Relaxed surfaces of Co3Ni (P63/mmc)

Miller indices refer to the conventional cell with roughly a = 5.0 Å, c = 4.0 Å. A slab's termination, or an adsorbate's site, needn't be the most stable one. Unless it was free, the lattice is the bulk crystal's, which may come from another functional.

A (0001) slab with C added as an adsorbate (CCo54Ni18, net moment 109.9 μB), relaxed in r2SCAN with the first 36 atoms held:
73
Lattice="0 8.5708 0 -7.4225 4.2854 0 0 0 24.0184" pbc="T T F"
Ni -2.474 1.428 5.736
Ni -4.948 5.714 5.736
Ni 0 5.714 5.736
Co 0 1.43 5.824
Co -6.184 3.57 5.824
Co -3.713 3.57 5.824
Co -1.236 3.57 5.824
Co -2.474 5.716 5.824
Co -6.187 7.856 5.824
Co -3.71 7.856 5.824
Co -1.239 7.856 5.824
Co -4.948 10.001 5.824
Co -1.23 0.71 7.74
Co -2.474 2.866 7.74
Co -6.193 4.995 7.74
Co -3.704 4.995 7.74
Co -1.245 4.995 7.74
Co -4.948 7.151 7.74
Co 0 7.151 7.74
Co -6.178 9.281 7.74
Co -3.719 9.281 7.74
Ni -4.948 2.857 7.771
Ni 0 2.857 7.771
Ni -2.474 7.142 7.771
Ni -2.474 1.428 9.749
Ni -4.948 5.714 9.749
Ni 0 5.714 9.749
Co 0 1.417 9.764
Co -6.195 3.577 9.764
Co -3.701 3.577 9.764
Co -1.247 3.577 9.764
Co -2.474 5.702 9.764
Co -6.175 7.862 9.764
Co -3.721 7.862 9.764
Co -1.227 7.862 9.764
Co -4.948 9.988 9.764
Co -1.224 0.708 11.755
Co -2.473 2.871 11.755
Ni -0.001 2.856 11.773
Co -6.199 4.99 11.756
Co -3.707 4.995 11.757
Co -1.252 4.993 11.756
Ni -2.478 7.144 11.769
Co -0.002 7.148 11.757
Co -4.949 7.151 11.759
Co -6.178 9.28 11.759
Co -3.72 9.28 11.759
Ni -4.949 11.423 11.769
Ni -2.47 1.431 13.742
Co -3.703 3.574 13.768
Co -1.237 3.574 13.786
Co -7.42 5.712 13.786
Ni -4.956 5.719 13.759
Co -2.48 5.709 13.778
Co -6.169 7.866 13.76
Co -3.718 7.865 13.784
Co -1.23 7.863 13.768
Ni -7.422 9.99 13.759
Co -4.945 9.989 13.784
Co -6.192 12.139 13.778
Co -2.48 2.85 15.691
Co -6.187 4.965 15.7
Co -3.695 4.978 15.687
Co -1.268 5.015 15.7
Co -0.011 7.167 15.687
Co -3.706 9.288 15.708
Co -1.246 9.284 15.691
Ni -4.946 2.859 15.777
Co -4.882 7.082 15.761
Ni -2.471 7.144 15.777
Co -6.205 9.373 15.761
Ni -0.025 2.843 15.869
C -6.096 7.908 16.736

A (0001) slab with O added as an adsorbate (Co54Ni18O, net moment 112 μB), relaxed in r2SCAN with the first 36 atoms held:
73
Lattice="0 8.5708 0 -7.4225 4.2854 0 0 0 24.0184" pbc="T T F"
Ni -2.474 1.428 5.736
Ni -4.948 5.714 5.736
Ni 0 5.714 5.736
Co 0 1.43 5.824
Co -6.184 3.57 5.824
Co -3.713 3.57 5.824
Co -1.236 3.57 5.824
Co -2.474 5.716 5.824
Co -6.187 7.856 5.824
Co -3.71 7.856 5.824
Co -1.239 7.856 5.824
Co -4.948 10.001 5.824
Co -1.23 0.71 7.74
Co -2.474 2.866 7.74
Co -6.193 4.995 7.74
Co -3.704 4.995 7.74
Co -1.245 4.995 7.74
Co -4.948 7.151 7.74
Co 0 7.151 7.74
Co -6.178 9.281 7.74
Co -3.719 9.281 7.74
Ni -4.948 2.857 7.771
Ni 0 2.857 7.771
Ni -2.474 7.142 7.771
Ni -2.474 1.428 9.749
Ni -4.948 5.714 9.749
Ni 0 5.714 9.749
Co 0 1.417 9.764
Co -6.195 3.577 9.764
Co -3.701 3.577 9.764
Co -1.247 3.577 9.764
Co -2.474 5.702 9.764
Co -6.175 7.862 9.764
Co -3.721 7.862 9.764
Co -1.227 7.862 9.764
Co -4.948 9.988 9.764
Co -6.198 4.996 11.747
Co -3.702 4.991 11.747
Co -1.246 4.991 11.747
Co -4.945 7.154 11.747
Co -0.003 7.154 11.747
Co -6.173 9.282 11.747
Co -1.226 0.708 11.759
Ni -4.949 2.857 11.773
Co -2.474 2.87 11.759
Ni -7.422 7.143 11.773
Ni -2.474 7.141 11.773
Co -3.722 9.279 11.759
Ni -4.948 5.714 13.732
Ni 0 5.714 13.732
Ni -2.474 1.428 13.761
Co -0.008 1.417 13.787
Co -6.197 3.578 13.761
Co -3.697 3.569 13.787
Co -1.251 3.569 13.787
Co -2.474 5.7 13.761
Co -6.173 7.863 13.761
Co -3.717 7.869 13.787
Co -1.232 7.869 13.787
Co -4.94 9.988 13.787
Co -6.171 5.004 15.676
Co -3.722 5.009 15.676
Co -1.226 5.009 15.676
Co -4.951 7.128 15.676
Co -6.199 9.29 15.676
Co -7.42 11.413 15.676
Co -1.174 0.678 15.775
Ni -4.993 2.883 15.756
Co -2.474 2.93 15.775
Ni -2.474 7.091 15.756
Ni -7.378 7.168 15.756
Co -3.774 9.249 15.775
O -2.474 1.428 16.872

A (0001) slab with O added as an adsorbate (Co54Ni18O, net moment 112.1 μB), relaxed in r2SCAN with the first 36 atoms held:
73
Lattice="0 8.5708 0 -7.4225 4.2854 0 0 0 24.0184" pbc="T T F"
Ni -2.474 1.428 5.736
Ni -4.948 5.714 5.736
Ni 0 5.714 5.736
Co 0 1.43 5.824
Co -6.184 3.57 5.824
Co -3.713 3.57 5.824
Co -1.236 3.57 5.824
Co -2.474 5.716 5.824
Co -6.187 7.856 5.824
Co -3.71 7.856 5.824
Co -1.239 7.856 5.824
Co -4.948 10.001 5.824
Co -1.23 0.71 7.74
Co -2.474 2.866 7.74
Co -6.193 4.995 7.74
Co -3.704 4.995 7.74
Co -1.245 4.995 7.74
Co -4.948 7.151 7.74
Co 0 7.151 7.74
Co -6.178 9.281 7.74
Co -3.719 9.281 7.74
Ni -4.948 2.857 7.771
Ni 0 2.857 7.771
Ni -2.474 7.142 7.771
Ni -2.474 1.428 9.749
Ni -4.948 5.714 9.749
Ni 0 5.714 9.749
Co 0 1.417 9.764
Co -6.195 3.577 9.764
Co -3.701 3.577 9.764
Co -1.247 3.577 9.764
Co -2.474 5.702 9.764
Co -6.175 7.862 9.764
Co -3.721 7.862 9.764
Co -1.227 7.862 9.764
Co -4.948 9.988 9.764
Co -1.228 0.712 11.75
Co -2.471 2.866 11.75
Co -6.192 4.992 11.75
Co -3.705 4.992 11.75
Co -1.247 4.997 11.75
Co -0.003 7.151 11.75
Ni -7.417 7.145 11.771
Ni -2.48 7.145 11.771
Co -4.948 7.154 11.768
Co -6.175 9.279 11.768
Co -3.722 9.279 11.768
Ni -4.948 11.421 11.771
Co -3.703 3.573 13.76
Co -1.243 3.577 13.76
Co -7.42 5.705 13.76
Ni -4.948 5.72 13.757
Co -2.476 5.705 13.76
Co -6.174 7.863 13.81
Co -3.723 7.863 13.81
Co -1.231 7.862 13.76
Ni -7.417 9.995 13.757
Co -4.948 9.985 13.81
Ni -2.48 9.995 13.757
Co -6.194 12.144 13.76
Co -1.227 0.709 15.683
Ni -0.036 2.836 15.745
Ni -4.948 2.898 15.744
Co -2.473 2.868 15.683
Co -6.195 4.992 15.683
Co -3.702 4.992 15.683
Co -1.248 4.995 15.683
Ni -2.439 7.121 15.745
Co -0.001 7.153 15.683
Co -4.948 7.064 15.8
Co -6.252 9.323 15.801
Co -3.645 9.323 15.801
O -4.948 8.569 16.892
